Relaxed point defects in ScVO4 (I41/a)

Each is one defect in a periodic cell, named by the atoms that it adds and removes. Nearby atoms may have rearranged, and its site needn't be the most stable one. Unless it was free, the lattice is the bulk crystal's, which may come from another functional.

O in place of one Sc atom (O65Sc15V16, charge +3), loosely relaxed in r2SCAN:
96
Lattice="-9.7023 0 0 0 -9.7023 0 -4.8512 -4.8512 10.6206" pbc="T T T"
O -1.334 -6.816 0.295
O -6.13 -6.767 0.439
O -3.693 -5.255 0.408
O -5.931 -1.97 0.421
O -8.459 -0.561 0.392
O -3.765 -0.364 0.428
O -8.533 -5.435 0.534
O -1.045 -2.048 0.451
V -2.392 -1.165 1.232
Sc -4.924 -8.47 1.304
V -2.451 -6.081 1.323
Sc -9.679 -3.718 1.326
Sc -4.77 -3.581 1.256
V -7.26 -1.31 1.322
V -7.255 -6.055 1.476
O -9.164 -8.762 2.11
O -6.465 -4.685 2.086
O -3.195 -2.432 2.141
O -8.194 -7.873 2.248
O -3.365 -7.311 2.209
O -1.642 -4.785 2.177
O -8.074 -2.559 2.203
O -1.78 -9.777 2.319
O -6.591 -9.677 2.264
O -5.966 -7.195 2.965
O -4.109 -4.759 3.047
O -8.95 -9.625 3.114
O -4.228 -9.551 3.116
O -10.641 -7.16 3.143
O -8.787 -5.026 3.072
O -10.498 -2.582 3.113
O -5.636 -2.434 3.076
Sc -2.484 -8.438 3.926
V -4.907 -6.054 3.874
Sc -2.524 -3.661 3.906
Sc -7.231 -3.639 3.942
V -4.833 -10.906 3.991
V -9.771 -6.074 4.086
Sc -7.177 -8.56 4.181
V -9.942 -11.242 4.302
O -8.355 -11.652 4.783
O -3.492 -11.632 4.8
O -3.682 -6.809 4.803
O -6.125 -5.278 4.802
O -10.931 -9.95 4.889
O -8.47 -6.962 4.882
O -10.957 -5.085 4.911
O -6.079 -10.163 4.959
O -10.796 -2.614 5.641
O -10.985 -7.553 5.693
O -8.416 -4.433 5.723
O -3.598 -4.366 5.721
O -6.074 -2.884 5.735
O -8.39 -9.325 5.793
O -3.575 -9.228 5.757
O -6.082 -7.685 5.769
V -9.695 -8.418 6.531
Sc -7.256 -6.08 6.643
Sc -12.163 -6.003 6.612
V -9.639 -3.637 6.622
Sc -7.2 -10.92 6.675
Sc -12.134 -10.835 6.653
V -4.832 -8.495 6.675
V -4.848 -3.649 6.672
O -8.867 -12.052 7.464
O -4.023 -12.05 7.492
O -10.495 -9.612 7.492
O -8.928 -7.208 7.491
O -5.638 -4.966 7.506
O -10.532 -4.782 7.521
O -5.603 -9.775 7.562
O -4.026 -7.245 7.552
O -11.294 -11.993 8.339
O -12.955 -4.901 8.34
O -6.431 -12.171 8.377
O -12.904 -9.771 8.414
O -8.015 -9.765 8.434
O -6.463 -7.255 8.387
O -11.336 -7.099 8.382
O -8.102 -4.863 8.354
V -12.121 -13.304 9.189
Sc -9.691 -10.857 9.234
V -12.074 -8.458 9.201
V -7.305 -13.342 9.325
Sc -4.818 -10.995 9.296
V -7.223 -8.503 9.307
Sc -4.85 -6.053 9.305
Sc -9.701 -6.005 9.275
O -13.354 -12.609 10.077
O -8.643 -12.534 10.15
O -10.802 -9.203 10.09
O -6.17 -14.253 10.212
O -10.893 -14.07 10.168
O -5.919 -9.283 10.189
O -13.308 -7.777 10.2
O -8.461 -7.635 10.156

O in place of one Sc atom (O65Sc15V16, charge -1), loosely relaxed in r2SCAN:
96
Lattice="-9.7023 0 0 0 -9.7023 0 -4.8512 -4.8512 10.6206" pbc="T T T"
O -1.491 -6.786 0.148
O -8.31 -0.59 0.278
O -3.667 -0.411 0.433
O -6.05 -6.87 0.483
O -8.716 -5.327 0.503
O -3.816 -5.273 0.465
O -5.966 -2.01 0.493
O -1.216 -1.954 0.507
O -0.629 -8.98 1.042
Sc -4.893 -8.484 1.339
V -7.373 -6.116 1.333
V -2.492 -6.038 1.297
Sc -4.955 -3.701 1.333
Sc -9.73 -3.659 1.357
V -2.522 -1.292 1.378
V -7.258 -1.242 1.384
O -1.589 -9.511 2.004
O -3.221 -7.356 2.168
O -6.544 -4.837 2.206
O -1.665 -4.782 2.17
O -8.089 -2.563 2.177
O -3.305 -2.586 2.198
O -6.392 -9.657 2.26
O -7.972 -7.246 2.397
O -3.822 -9.775 3
O -4.082 -4.837 3.11
O -5.683 -2.517 3.12
O -10.585 -2.407 3.068
O -8.818 -9.819 3.156
O -5.538 -7.427 3.192
O -10.543 -7.196 3.219
O -8.968 -4.774 3.181
V -4.843 -10.922 3.906
V -9.711 -10.936 4.028
Sc -7.29 -8.517 3.971
Sc -2.399 -8.39 3.975
V -4.828 -6.096 4.024
Sc -7.293 -3.697 3.985
Sc -2.437 -3.652 3.989
V -9.683 -6.061 4.101
O -3.622 -11.701 4.835
O -6.057 -10.143 4.843
O -10.999 -10.034 4.8
O -8.473 -11.825 4.91
O -3.499 -6.807 4.892
O -6.116 -5.321 4.884
O -8.417 -6.92 4.968
O -10.941 -5.168 4.965
O -3.594 -9.247 5.738
O -11 -2.759 5.72
O -8.424 -9.346 5.757
O -6.064 -7.723 5.8
O -10.923 -7.633 5.802
O -8.384 -4.494 5.808
O -3.599 -4.398 5.75
O -6.132 -2.892 5.768
Sc -7.283 -10.956 6.62
Sc -12.141 -10.881 6.606
V -9.649 -8.457 6.63
V -9.695 -3.609 6.553
V -4.826 -8.511 6.697
Sc -7.22 -6.073 6.683
Sc -12.092 -5.997 6.66
V -4.853 -3.631 6.666
O -8.931 -12.081 7.479
O -4.083 -12.027 7.492
O -5.671 -9.785 7.533
O -10.51 -9.688 7.498
O -3.993 -7.222 7.545
O -10.411 -4.834 7.538
O -8.853 -7.239 7.579
O -5.591 -4.929 7.565
O -6.506 -12.153 8.344
O -11.338 -12.017 8.384
O -8.089 -9.794 8.417
O -12.952 -9.748 8.358
O -6.43 -7.204 8.423
O -12.887 -4.847 8.36
O -11.323 -7.139 8.452
O -7.94 -4.867 8.567
V -12.166 -8.458 9.225
V -12.1 -13.299 9.294
Sc -9.782 -10.868 9.28
Sc -4.863 -10.917 9.329
V -7.31 -8.473 9.25
Sc -4.753 -6.08 9.277
Sc -9.697 -6.026 9.337
V -7.304 -13.214 9.42
O -13.339 -12.496 10.111
O -8.703 -12.518 10.097
O -13.461 -7.795 10.131
O -10.806 -14.102 10.163
O -10.966 -9.281 10.156
O -6.065 -9.197 10.168
O -8.542 -7.695 10.179
O -5.907 -14.135 10.314

O in place of one Sc atom (O65Sc15V16, charge -3), loosely relaxed in r2SCAN:
96
Lattice="-9.7023 0 0 0 -9.7023 0 -4.8512 -4.8512 10.6206" pbc="T T T"
O -1.336 -6.694 0.248
O -8.346 -0.541 0.268
O -5.976 -6.889 0.485
O -8.643 -5.278 0.48
O -3.746 -5.291 0.477
O -5.991 -2.026 0.469
O -1.134 -1.914 0.515
O -3.687 -0.45 0.459
Sc -4.809 -8.505 1.309
V -7.326 -6.118 1.3
V -2.418 -6.058 1.334
Sc -4.883 -3.676 1.321
Sc -9.72 -3.628 1.34
V -7.28 -1.215 1.347
V -2.429 -1.207 1.406
O -10.291 -8.965 1.574
O -6.43 -9.631 2.206
O -3.199 -7.371 2.197
O -6.506 -4.835 2.18
O -1.654 -4.72 2.171
O -8.078 -2.547 2.167
O -3.272 -2.529 2.199
O -1.616 -9.55 2.289
O -7.958 -7.213 2.38
O -3.941 -9.707 3.058
O -4.07 -4.81 3.106
O -5.663 -2.513 3.103
O -10.535 -2.42 3.137
O -8.779 -9.865 3.243
O -5.545 -7.427 3.158
O -8.954 -4.76 3.16
O -10.594 -7.098 3.264
V -4.829 -10.934 3.93
Sc -7.289 -8.526 3.95
Sc -7.287 -3.681 3.941
Sc -2.416 -8.389 4.02
V -4.865 -6.081 3.975
Sc -2.44 -3.618 3.957
V -9.692 -10.95 4.123
V -9.696 -5.997 4.125
O -3.56 -11.67 4.836
O -6.065 -10.156 4.844
O -6.182 -5.34 4.809
O -8.412 -11.857 4.948
O -10.945 -9.985 4.922
O -3.575 -6.792 4.901
O -8.48 -6.981 4.963
O -10.994 -5.121 4.958
O -8.473 -4.553 5.732
O -6.076 -2.897 5.721
O -8.396 -9.382 5.773
O -3.59 -9.237 5.759
O -6.109 -7.731 5.76
O -11.01 -7.603 5.817
O -3.631 -4.363 5.751
O -10.934 -2.718 5.753
Sc -7.247 -10.974 6.632
Sc -12.116 -10.86 6.648
V -9.702 -8.507 6.556
Sc -7.303 -6.123 6.642
V -9.71 -3.657 6.586
V -4.847 -8.475 6.669
Sc -12.169 -5.993 6.655
V -4.859 -3.613 6.7
O -5.683 -4.956 7.444
O -8.853 -12.179 7.526
O -4.026 -11.992 7.496
O -10.468 -9.713 7.515
O -5.652 -9.745 7.529
O -8.923 -7.341 7.55
O -4.069 -7.185 7.53
O -10.55 -4.855 7.506
O -6.409 -12.111 8.279
O -8.157 -4.991 8.338
O -12.998 -4.803 8.344
O -11.288 -12.029 8.391
O -8.045 -9.866 8.443
O -12.919 -9.723 8.383
O -6.498 -7.206 8.395
O -11.377 -7.151 8.465
V -7.335 -13.355 9.136
V -7.307 -8.503 9.243
V -12.105 -13.306 9.269
Sc -9.688 -10.946 9.34
Sc -4.853 -10.93 9.32
V -12.145 -8.466 9.298
Sc -9.713 -6.071 9.333
Sc -4.87 -6.018 9.307
O -6.127 -14.166 9.934
O -10.818 -14.121 10.12
O -8.572 -12.592 10.118
O -13.27 -12.454 10.138
O -6.018 -9.161 10.142
O -13.46 -7.759 10.14
O -10.899 -9.307 10.167
O -8.551 -7.729 10.155

O in place of one Sc atom (O65Sc15V16, charge -5), loosely relaxed in r2SCAN:
96
Lattice="-9.7023 0 0 0 -9.7023 0 -4.8512 -4.8512 10.6206" pbc="T T T"
O -1.354 -6.74 0.213
O -8.333 -0.544 0.212
O -5.98 -6.86 0.489
O -8.635 -5.298 0.483
O -3.732 -5.266 0.47
O -5.961 -2.004 0.474
O -1.065 -1.983 0.489
O -3.719 -0.408 0.488
O -9.723 -8.542 1.269
Sc -4.848 -8.486 1.303
V -7.301 -6.073 1.33
V -2.415 -6.088 1.317
Sc -9.699 -3.638 1.349
Sc -4.85 -3.636 1.324
V -7.281 -1.188 1.325
V -2.401 -1.202 1.33
O -6.5 -9.552 2.165
O -3.194 -7.419 2.166
O -6.486 -4.756 2.182
O -1.623 -4.771 2.161
O -8.079 -2.511 2.164
O -3.22 -2.521 2.179
O -1.755 -9.857 2.446
O -7.948 -7.137 2.429
O -4.135 -9.617 3.142
O -5.564 -7.355 3.142
O -4.054 -4.812 3.104
O -5.652 -2.458 3.104
O -8.826 -9.783 3.212
O -10.572 -7.193 3.211
O -8.931 -4.754 3.161
O -10.474 -2.532 3.163
Sc -7.305 -8.507 3.944
Sc -2.392 -8.469 3.948
Sc -7.295 -3.65 3.937
Sc -2.413 -3.622 3.935
V -4.84 -10.915 3.999
V -4.86 -6.058 4.003
V -9.699 -10.939 4.055
V -9.712 -6.037 4.063
O -3.51 -11.671 4.82
O -6.194 -5.303 4.821
O -8.395 -11.792 4.906
O -6.124 -10.134 4.879
O -3.573 -6.842 4.88
O -11.015 -5.179 4.906
O -10.895 -10.015 4.978
O -8.499 -6.956 4.97
O -3.658 -4.403 5.72
O -6.051 -2.87 5.725
O -8.378 -9.337 5.799
O -3.58 -9.275 5.751
O -6.117 -7.698 5.752
O -11.018 -7.629 5.794
O -8.471 -4.497 5.76
O -10.937 -2.775 5.764
Sc -7.236 -10.954 6.624
Sc -12.078 -10.877 6.646
V -9.7 -8.487 6.563
V -4.849 -8.487 6.634
Sc -7.325 -6.095 6.646
Sc -12.166 -6.017 6.625
V -9.698 -3.632 6.644
V -4.852 -3.638 6.705
O -8.83 -12.096 7.512
O -3.988 -12.022 7.47
O -5.636 -9.754 7.518
O -10.466 -9.684 7.546
O -8.938 -7.286 7.544
O -4.064 -7.22 7.521
O -5.713 -4.954 7.472
O -10.577 -4.87 7.514
O -6.371 -12.133 8.294
O -13.033 -4.837 8.293
O -11.233 -12.025 8.359
O -12.906 -9.766 8.392
O -8.033 -9.82 8.45
O -6.5 -7.209 8.394
O -11.371 -7.149 8.449
O -8.173 -4.936 8.355
V -12.094 -13.336 9.196
V -7.308 -13.336 9.201
Sc -4.828 -10.951 9.321
Sc -9.686 -10.924 9.334
V -12.126 -8.48 9.27
V -7.277 -8.495 9.273
Sc -9.719 -6.044 9.331
Sc -4.869 -6.025 9.328
O -6.16 -14.217 10.047
O -13.243 -12.469 10.047
O -10.811 -14.107 10.109
O -8.594 -12.563 10.111
O -5.981 -9.203 10.131
O -13.42 -7.777 10.131
O -10.88 -9.285 10.169
O -8.523 -7.687 10.168

O in place of one Sc atom (O65Sc15V16, charge +2, atomic moments summing to 0.9 μB), loosely relaxed in r2SCAN:
96
Lattice="-9.7023 0 0 0 -9.7023 0 -4.8512 -4.8512 10.6206" pbc="T T T"
O -1.338 -6.802 0.297
O -8.425 -0.622 0.347
O -6.133 -6.776 0.446
O -3.689 -5.259 0.412
O -5.906 -1.992 0.431
O -3.761 -0.362 0.423
O -8.531 -5.431 0.54
O -1.041 -2.05 0.452
V -2.399 -1.168 1.229
Sc -4.914 -8.47 1.287
V -2.445 -6.079 1.33
Sc -9.681 -3.723 1.335
Sc -4.759 -3.599 1.257
V -7.233 -1.34 1.325
V -7.263 -6.074 1.483
O -9.167 -8.745 2.12
O -6.457 -4.706 2.095
O -3.198 -2.433 2.141
O -6.574 -9.686 2.235
O -3.37 -7.31 2.212
O -1.643 -4.774 2.179
O -8.064 -2.579 2.203
O -1.801 -9.782 2.322
O -8.192 -7.826 2.28
O -5.954 -7.207 2.972
O -8.946 -9.62 3.133
O -4.234 -9.555 3.109
O -8.787 -5.017 3.081
O -4.1 -4.759 3.051
O -10.495 -2.567 3.114
O -5.638 -2.438 3.078
O -10.657 -7.148 3.164
Sc -2.484 -8.435 3.93
V -4.902 -6.059 3.871
Sc -2.517 -3.661 3.905
Sc -7.231 -3.646 3.943
V -4.834 -10.908 3.991
V -9.769 -6.07 4.095
Sc -7.193 -8.549 4.176
V -9.941 -11.228 4.308
O -8.351 -11.649 4.778
O -3.491 -11.633 4.797
O -3.681 -6.81 4.806
O -6.122 -5.282 4.795
O -6.084 -10.158 4.946
O -10.94 -9.944 4.894
O -8.478 -6.957 4.904
O -10.952 -5.073 4.917
O -10.785 -2.602 5.642
O -10.993 -7.552 5.71
O -8.412 -4.429 5.721
O -3.594 -4.362 5.716
O -6.076 -2.881 5.727
O -8.387 -9.323 5.803
O -3.58 -9.232 5.754
O -6.09 -7.685 5.769
V -9.698 -8.416 6.537
Sc -7.264 -6.081 6.644
Sc -12.166 -6.001 6.622
V -9.635 -3.639 6.626
Sc -7.199 -10.916 6.674
Sc -12.137 -10.833 6.665
V -4.838 -8.493 6.674
V -4.846 -3.644 6.667
O -8.864 -12.049 7.456
O -4.034 -12.037 7.48
O -10.495 -9.614 7.497
O -8.929 -7.213 7.501
O -4.031 -7.239 7.543
O -5.647 -4.962 7.483
O -10.535 -4.791 7.513
O -5.611 -9.768 7.558
O -11.292 -11.996 8.339
O -12.958 -4.893 8.331
O -8.12 -4.856 8.341
O -6.438 -12.17 8.378
O -12.907 -9.759 8.422
O -8.017 -9.77 8.441
O -6.47 -7.243 8.386
O -11.342 -7.1 8.402
V -12.12 -13.309 9.182
Sc -9.691 -10.863 9.236
V -12.063 -8.458 9.208
V -7.311 -13.349 9.317
Sc -4.823 -10.996 9.297
V -7.223 -8.5 9.302
Sc -9.702 -6.009 9.275
Sc -4.859 -6.044 9.269
O -13.359 -12.611 10.064
O -8.641 -12.536 10.14
O -10.796 -9.212 10.093
O -6.175 -14.272 10.186
O -10.89 -14.077 10.157
O -5.915 -9.262 10.187
O -13.31 -7.765 10.209
O -8.457 -7.637 10.156

O in place of one Sc atom (O65Sc15V16, charge -2, atomic moments summing to 0.8 μB), loosely relaxed in r2SCAN:
96
Lattice="-9.7023 0 0 0 -9.7023 0 -4.8512 -4.8512 10.6206" pbc="T T T"
O -1.309 -6.72 0.31
O -8.348 -0.533 0.295
O -3.651 -0.479 0.445
O -5.968 -6.899 0.486
O -8.645 -5.273 0.477
O -3.736 -5.307 0.465
O -5.994 -2.041 0.459
O -1.182 -1.896 0.544
Sc -4.82 -8.494 1.317
V -7.332 -6.131 1.288
Sc -4.909 -3.716 1.302
Sc -9.713 -3.637 1.345
V -7.266 -1.222 1.349
V -2.417 -6.047 1.352
V -2.478 -1.227 1.429
O -10.219 -8.974 1.574
O -6.393 -9.657 2.222
O -1.566 -9.447 2.232
O -3.209 -7.355 2.213
O -6.515 -4.854 2.184
O -1.653 -4.699 2.187
O -3.272 -2.556 2.176
O -8.079 -2.539 2.176
O -7.971 -7.231 2.358
O -3.847 -9.748 3.003
O -4.072 -4.809 3.098
O -5.649 -2.522 3.097
O -10.573 -2.34 3.119
O -8.784 -9.83 3.206
O -5.546 -7.439 3.16
O -10.589 -7.088 3.247
O -8.959 -4.746 3.159
V -4.824 -10.926 3.898
Sc -7.281 -3.68 3.943
Sc -7.277 -8.513 3.959
Sc -2.417 -8.362 4.035
V -4.866 -6.079 3.968
Sc -2.436 -3.626 3.975
V -9.674 -10.926 4.113
V -9.696 -5.988 4.122
O -3.575 -11.672 4.821
O -6.038 -10.145 4.829
O -6.174 -5.336 4.81
O -8.413 -11.831 4.923
O -10.938 -9.977 4.901
O -8.473 -6.96 4.946
O -3.579 -6.781 4.903
O -10.992 -5.127 4.965
O -3.592 -9.237 5.749
O -8.476 -4.533 5.735
O -3.629 -4.36 5.749
O -6.095 -2.889 5.726
O -10.943 -2.725 5.748
O -8.4 -9.377 5.756
O -6.118 -7.729 5.768
O -11.009 -7.606 5.815
Sc -7.252 -10.965 6.641
Sc -12.125 -10.866 6.645
V -9.707 -8.515 6.557
Sc -7.302 -6.114 6.645
V -9.725 -3.662 6.594
V -4.85 -8.479 6.666
Sc -12.176 -5.998 6.659
V -4.865 -3.608 6.689
O -8.867 -12.174 7.52
O -4.041 -11.997 7.499
O -10.475 -9.725 7.509
O -5.655 -9.745 7.532
O -8.925 -7.34 7.541
O -4.075 -7.187 7.529
O -10.547 -4.871 7.517
O -5.682 -4.944 7.452
O -6.428 -12.102 8.308
O -11.3 -12.043 8.394
O -8.053 -9.864 8.432
O -12.929 -9.725 8.389
O -6.502 -7.201 8.414
O -8.148 -4.991 8.351
O -12.992 -4.811 8.362
O -11.388 -7.173 8.462
V -7.327 -13.364 9.153
V -7.313 -8.508 9.242
V -12.099 -13.317 9.289
Sc -9.691 -10.956 9.327
Sc -4.858 -10.934 9.331
V -12.162 -8.473 9.31
Sc -9.73 -6.094 9.302
Sc -4.861 -6.016 9.29
O -6.108 -14.154 9.966
O -10.804 -14.135 10.136
O -8.557 -12.608 10.131
O -13.478 -7.746 10.149
O -8.569 -7.745 10.148
O -13.264 -12.462 10.161
O -10.908 -9.325 10.166
O -6.035 -9.168 10.161

O in place of one Sc atom (O65Sc15V16, charge -4, atomic moments summing to 0.7 μB), loosely relaxed in r2SCAN:
96
Lattice="-9.7023 0 0 0 -9.7023 0 -4.8512 -4.8512 10.6206" pbc="T T T"
O -1.341 -6.711 0.237
O -8.322 -0.587 0.214
O -5.974 -6.865 0.478
O -8.615 -5.309 0.471
O -3.723 -5.27 0.464
O -5.961 -2.012 0.467
O -1.081 -1.96 0.477
O -3.718 -0.414 0.476
O -9.717 -8.559 1.293
Sc -4.847 -8.489 1.318
V -7.281 -6.068 1.322
V -2.421 -6.064 1.329
Sc -9.699 -3.637 1.332
Sc -4.845 -3.642 1.328
V -7.262 -1.216 1.33
V -2.416 -1.205 1.328
O -6.51 -9.573 2.173
O -3.187 -7.396 2.179
O -6.481 -4.769 2.187
O -1.626 -4.755 2.17
O -8.076 -2.516 2.171
O -3.219 -2.503 2.189
O -1.779 -9.803 2.407
O -7.919 -7.162 2.404
O -4.146 -9.616 3.139
O -5.551 -7.36 3.141
O -8.934 -4.771 3.132
O -4.04 -4.802 3.101
O -10.474 -2.496 3.135
O -5.662 -2.466 3.098
O -8.84 -9.77 3.211
O -10.572 -7.181 3.233
V -4.869 -10.913 3.989
Sc -7.291 -8.504 3.973
Sc -2.414 -8.464 3.979
V -4.834 -6.059 3.99
Sc -7.308 -3.676 3.979
Sc -2.396 -3.593 3.985
V -9.704 -10.941 4.059
V -9.7 -6.02 4.073
O -3.552 -11.665 4.824
O -6.152 -5.307 4.82
O -8.423 -11.783 4.907
O -6.139 -10.132 4.879
O -10.916 -10.019 4.945
O -8.485 -6.953 4.948
O -3.564 -6.837 4.884
O -10.985 -5.176 4.918
O -8.401 -4.51 5.738
O -3.642 -4.404 5.725
O -6.065 -2.863 5.724
O -11.01 -2.761 5.749
O -8.395 -9.325 5.798
O -3.589 -9.27 5.753
O -6.113 -7.703 5.754
O -11.011 -7.646 5.803
Sc -7.269 -10.952 6.649
Sc -12.089 -10.907 6.622
V -9.704 -8.489 6.59
V -4.851 -8.484 6.636
Sc -7.323 -6.069 6.619
V -9.705 -3.638 6.634
Sc -12.136 -6.015 6.651
V -4.853 -3.633 6.679
O -8.827 -12.038 7.522
O -4.013 -12.031 7.478
O -10.475 -9.701 7.543
O -5.635 -9.744 7.52
O -8.93 -7.281 7.546
O -4.068 -7.224 7.52
O -10.577 -4.945 7.522
O -5.69 -4.943 7.467
O -6.386 -12.114 8.318
O -8.16 -4.917 8.347
O -13.016 -4.85 8.32
O -11.254 -12.06 8.361
O -12.908 -9.781 8.389
O -8.032 -9.79 8.447
O -6.495 -7.195 8.392
O -11.375 -7.188 8.453
V -12.088 -13.347 9.209
V -7.321 -13.33 9.189
Sc -9.663 -10.941 9.289
Sc -4.83 -10.934 9.302
V -12.127 -8.509 9.279
V -7.276 -8.472 9.276
Sc -9.739 -6.039 9.286
Sc -4.869 -6.044 9.298
O -6.152 -14.195 10.033
O -10.82 -14.108 10.125
O -8.573 -12.569 10.128
O -13.26 -12.493 10.066
O -5.981 -9.189 10.134
O -13.428 -7.794 10.13
O -10.871 -9.3 10.172
O -8.526 -7.683 10.173

O in place of one V atom (O65Sc16V15, charge +1), relaxed in r2SCAN:
96
Lattice="-9.7023 0 0 0 -9.7023 0 -4.8512 -4.8512 10.6206" pbc="T T T"
O -6.045 -6.859 0.435
O -1.18 -6.892 0.435
O -8.59 -5.302 0.433
O -6.035 -2.042 0.429
O -1.113 -2.02 0.445
O -8.52 -0.459 0.448
O -3.74 -5.309 0.464
O -3.663 -0.425 0.457
Sc -9.696 -8.516 1.334
Sc -4.853 -8.493 1.334
V -7.307 -6.056 1.325
V -2.445 -6.076 1.316
Sc -9.711 -3.667 1.332
Sc -4.852 -3.66 1.349
V -2.395 -1.252 1.319
V -7.269 -1.227 1.356
O -6.478 -9.65 2.222
O -1.633 -9.679 2.224
O -8.054 -7.363 2.175
O -3.192 -7.37 2.2
O -6.526 -4.791 2.217
O -1.657 -4.807 2.182
O -8.085 -2.504 2.204
O -3.209 -2.517 2.17
O -8.916 -9.656 3.118
O -4.092 -9.669 3.129
O -10.458 -7.344 3.133
O -5.602 -7.301 3.125
O -8.969 -4.822 3.125
O -4.057 -4.84 3.102
O -10.503 -2.473 3.108
O -5.676 -2.452 3.087
V -9.758 -10.886 4.004
V -4.945 -10.892 4.012
Sc -2.43 -8.543 3.952
Sc -7.275 -8.444 3.961
V -4.777 -6.094 4.047
Sc -2.415 -3.687 3.956
Sc -7.312 -3.636 3.981
V -9.662 -6.124 4.064
O -3.671 -11.766 4.823
O -8.195 -6.759 4.766
O -8.491 -11.634 4.914
O -11.027 -10.102 4.902
O -6.235 -10.097 4.893
O -3.441 -6.887 4.872
O -10.967 -5.281 4.882
O -6.017 -5.204 4.896
O -3.636 -9.327 5.744
O -6.004 -7.667 5.735
O -10.477 -7.502 5.747
O -8.415 -4.405 5.744
O -11.008 -2.867 5.698
O -8.608 -9.092 5.789
O -3.549 -4.448 5.761
O -6.185 -2.81 5.756
Sc -12.233 -11.065 6.484
O -9.509 -8.269 6.592
Sc -7.191 -6.043 6.559
V -9.707 -3.615 6.588
V -4.881 -3.648 6.564
Sc -7.344 -10.884 6.694
V -4.82 -8.489 6.678
Sc -12.05 -6.021 6.663
O -8.747 -7.324 7.348
O -4.136 -12.091 7.494
O -9.005 -12.022 7.498
O -3.941 -7.255 7.527
O -10.43 -4.86 7.52
O -5.602 -4.891 7.515
O -5.627 -9.749 7.587
O -11.365 -9.656 7.804
O -11.391 -12.131 8.396
O -6.555 -12.084 8.426
O -12.734 -9.765 8.383
O -8.197 -9.794 8.394
O -6.442 -7.228 8.367
O -11.202 -7.069 8.445
O -12.879 -4.928 8.423
O -8.027 -4.943 8.398
V -7.307 -8.51 9.196
V -12.136 -13.364 9.327
V -7.277 -13.381 9.319
Sc -9.742 -10.975 9.333
Sc -4.934 -10.994 9.34
V -11.94 -8.348 9.307
Sc -4.829 -6.096 9.272
Sc -9.652 -5.978 9.34
O -13.362 -7.756 10.096
O -8.514 -7.69 10.109
O -5.991 -14.162 10.175
O -10.839 -14.139 10.204
O -13.444 -12.582 10.166
O -8.581 -12.583 10.16
O -10.819 -9.261 10.232
O -6.095 -9.304 10.15

O in place of one V atom (O65Sc16V15, charge +3), loosely relaxed in r2SCAN:
96
Lattice="-9.7023 0 0 0 -9.7023 0 -4.8512 -4.8512 10.6206" pbc="T T T"
O -8.476 -5.235 0.366
O -3.548 -5.161 0.37
O -1.156 -2.043 0.402
O -3.638 -0.376 0.427
O -5.954 -6.836 0.48
O -1.078 -6.815 0.472
O -6.038 -1.99 0.479
O -8.509 -0.404 0.453
Sc -9.647 -8.459 1.324
Sc -4.833 -8.495 1.336
V -2.379 -6.084 1.328
V -7.256 -6.04 1.304
Sc -9.657 -3.66 1.325
Sc -4.843 -3.622 1.336
V -2.44 -1.29 1.272
V -7.271 -1.197 1.378
O -1.499 -9.802 2.221
O -6.469 -9.607 2.209
O -8.054 -7.261 2.219
O -3.208 -7.324 2.214
O -6.481 -4.754 2.169
O -1.612 -4.824 2.211
O -3.181 -2.499 2.232
O -8.1 -2.419 2.312
O -4.057 -9.675 3.082
O -8.886 -9.505 3.079
O -10.527 -7.365 3.149
O -5.606 -7.325 3.12
O -8.898 -4.831 3.073
O -4.051 -4.815 3.082
O -10.473 -2.568 3.114
O -5.647 -2.454 3.095
V -10.04 -10.697 3.642
Sc -7.243 -8.425 3.943
Sc -7.251 -3.68 3.892
V -4.906 -10.888 4.006
Sc -2.558 -8.452 3.959
V -9.707 -6.089 3.984
V -4.824 -6.056 3.997
Sc -2.44 -3.694 4.008
O -11.223 -10.136 4.699
O -6.135 -5.264 4.814
O -3.673 -11.75 4.874
O -6.206 -10.129 4.882
O -8.509 -6.911 4.938
O -3.585 -6.853 4.925
O -10.981 -5.342 4.886
O -8.747 -11.264 4.968
O -8.465 -4.279 5.639
O -8.694 -10.078 5.67
O -3.706 -9.29 5.719
O -6.203 -7.703 5.781
O -3.612 -4.449 5.753
O -11.029 -2.857 5.781
O -6.181 -2.876 5.768
O -11.132 -7.839 5.926
Sc -12.261 -10.956 6.544
Sc -7.291 -5.928 6.516
V -9.723 -3.61 6.633
V -4.871 -3.644 6.632
V -4.909 -8.462 6.65
Sc -12.154 -6.014 6.719
Sc -7.138 -10.995 6.808
O -10.243 -8.401 6.8
O -10.303 -9.677 6.933
O -8.913 -12.086 7.542
O -4.073 -12.066 7.516
O -10.407 -4.969 7.483
O -5.622 -4.922 7.518
O -5.612 -9.748 7.574
O -4.179 -7.209 7.595
O -8.269 -7.236 7.826
O -12.731 -9.675 8.31
O -11.32 -12.001 8.38
O -8.142 -9.854 8.447
O -6.899 -7.299 8.375
O -12.887 -4.863 8.41
O -8.029 -4.799 8.397
O -6.422 -12.071 8.486
O -11.319 -7.146 8.489
V -12.077 -13.293 9.276
Sc -4.758 -10.893 9.285
V -12.084 -8.445 9.343
Sc -9.644 -6.024 9.315
V -7.232 -13.336 9.354
Sc -9.666 -11.029 9.376
Sc -4.764 -6.001 9.368
V -7.458 -8.688 9.479
O -10.799 -14.076 10.136
O -10.757 -9.281 10.089
O -5.964 -9.248 10.116
O -5.949 -14.125 10.21
O -13.324 -12.52 10.189
O -13.39 -7.682 10.212
O -8.47 -12.503 10.258
O -8.578 -7.635 10.322
